Relaxed point defects in Cd5TeSe4 (P3m1)

Each is one defect in a periodic cell, named by the atoms that it adds and removes. Nearby atoms may have rearranged, and its site needn't be the most stable one. Unless it was free, the lattice is the bulk crystal's, which may come from another functional.

One interstitial Si atom (Cd40Se32SiTe8, charge +2), relaxed in r2SCAN+rVV10:
81
Lattice="8.7477 0 0 4.3739 7.5757 0 0 0 35.7115" pbc="T T T"
Cd 4.418 0.163 0.084
Cd 6.437 3.958 0.212
Cd 8.747 0.119 0.722
Se 8.781 2.724 0.707
Se 10.909 6.345 0.82
Se 6.622 6.454 0.936
Se 4.379 2.588 1.03
Cd 10.864 6.318 3.538
Cd 8.734 2.616 3.551
Cd 6.58 6.363 3.638
Cd 4.332 2.542 3.711
Se 8.713 0.07 4.195
Se 6.558 3.839 4.313
Se 4.389 0.033 4.407
Se 10.906 3.843 4.361
Cd 8.763 0.101 6.928
Cd 6.602 3.877 7.012
Cd 4.413 0.089 7.097
Cd 10.946 3.883 7.054
Se 6.549 6.4 7.737
Se 4.392 2.62 7.774
Se 8.758 2.583 7.772
Se 10.979 6.398 7.784
Cd 8.714 2.548 10.449
Cd 4.348 2.565 10.449
Cd 6.524 6.35 10.413
Cd 10.921 6.35 10.457
Se 4.357 0.041 11.201
Se 8.743 0.042 11.238
Se 6.55 3.842 11.212
Se 10.915 3.831 11.214
Cd 0.053 0.055 13.884
Cd 4.418 0.057 13.854
Cd 2.232 3.848 13.864
Cd 6.61 3.852 13.859
Se 4.408 2.572 14.664
Se 8.778 2.573 14.675
Se 6.599 6.357 14.69
Se 10.963 6.361 14.676
Cd 4.353 2.508 17.291
Cd 8.722 2.499 17.3
Cd 6.545 6.287 17.318
Cd 10.909 6.298 17.305
Se 4.369 0.005 18.148
Se 10.928 3.781 18.131
Se 4.37 7.567 18.15
Se 6.555 3.773 18.156
Cd 2.266 3.83 20.73
Cd 0.075 0.047 20.757
Cd 4.426 0.071 20.756
Cd 6.63 3.799 20.763
Se 8.818 2.551 21.644
Se 6.618 6.322 21.596
Se 10.971 6.344 21.589
Se 4.407 2.57 21.672
Cd 8.595 2.404 24.215
Cd 10.82 6.206 24.153
Cd 6.655 6.272 24.171
Cd 4.25 2.594 24.263
Te 4.363 7.425 25.262
Te 4.39 0.051 25.374
Te 6.527 3.779 25.397
Te 10.776 3.778 25.506
Cd 4.722 7.529 27.944
Cd 4.373 0.012 28.118
Cd 6.767 3.473 28.137
Cd 2.703 4.269 28.111
Se 4.375 2.54 29.021
Se 6.682 6.077 28.961
Se 8.83 2.18 29.351
Se 10.873 6.532 29.427
Si 7.325 0.915 30.63
Cd 5.263 2.295 31.476
Cd 6.538 6.423 31.507
Cd 10.23 5.798 32.349
Te 12.874 7.35 32.619
Te 2.512 3.331 32.799
Te 4.103 0.233 32.98
Te 6.609 4.098 33.079
Cd 8.761 2.408 33.531
Cd 2.431 3.9 35.583

One interstitial Si atom (Cd40Se32SiTe8, charge +1, atomic moments summing to 0.5 μB), loosely relaxed in r2SCAN+rVV10:
81
Lattice="8.7477 0 0 4.3739 7.5757 0 0 0 35.7115" pbc="T T T"
Cd 10.83 3.705 0.005
Cd 6.424 3.847 0.029
Cd 8.732 7.551 0.013
Cd 4.402 7.495 0.239
Se 4.275 2.496 0.809
Se 8.614 2.494 0.792
Se 10.881 6.215 0.802
Se 6.604 6.302 0.985
Cd 4.299 2.479 3.502
Cd 8.68 2.478 3.491
Cd 10.858 6.223 3.499
Cd 6.525 6.273 3.648
Se 6.507 3.73 4.316
Se 10.876 3.729 4.321
Se 13.049 7.538 4.292
Se 8.74 7.557 4.336
Cd 0.013 0.012 6.967
Cd 4.415 0.017 7.002
Cd 2.207 3.793 6.994
Cd 6.583 3.785 6.987
Se 4.381 2.527 7.801
Se 8.756 2.517 7.79
Se 6.57 6.312 7.76
Se 10.952 6.303 7.798
Cd 6.546 6.282 10.422
Cd 4.361 2.495 10.46
Cd 8.732 2.491 10.45
Cd 10.925 6.278 10.456
Se 2.186 3.766 11.268
Se 6.565 3.776 11.259
Se 4.381 7.555 11.261
Se 8.747 7.553 11.255
Cd 0.072 0.026 13.906
Cd 4.44 0.024 13.901
Cd 2.256 3.813 13.913
Cd 6.631 3.818 13.906
Se 4.432 2.535 14.735
Se 8.8 2.537 14.739
Se 6.615 6.327 14.743
Se 10.989 6.328 14.735
Cd 4.402 2.482 17.371
Cd 8.769 2.484 17.374
Cd 6.583 6.28 17.379
Cd 10.955 6.28 17.37
Se 2.23 3.764 18.204
Se 6.602 3.767 18.217
Se 4.41 7.552 18.229
Se 8.789 7.552 18.234
Cd 2.315 3.808 20.822
Cd 6.681 3.822 20.839
Cd 0.106 0.01 20.855
Cd 4.494 0.013 20.862
Se 4.483 2.537 21.699
Se 8.856 2.536 21.685
Se 6.654 6.323 21.721
Se 11.032 6.299 21.729
Cd 4.485 2.522 24.299
Cd 8.851 2.504 24.278
Cd 10.994 6.235 24.342
Cd 6.615 6.293 24.334
Te 4.46 0.004 25.432
Te 0.055 0.007 25.457
Te 2.3 3.72 25.535
Te 6.699 3.773 25.485
Cd 6.701 3.793 28.246
Cd 8.752 7.544 28.193
Cd 13.018 7.522 28.213
Cd 2.563 3.666 28.284
Se 10.881 6.143 29.044
Se 6.527 6.305 29.01
Se 4.674 2.402 29.281
Se 8.055 2.074 29.784
Si 1.562 2.23 30.32
Cd 6.676 7.388 31.38
Cd 10.915 6.209 31.643
Cd 4.508 2.82 31.927
Te 10.641 3.598 32.618
Cd 7.812 2.048 32.769
Te 4.59 0.184 32.898
Te 6.478 4.416 32.978
Te 4.459 7.103 33.096
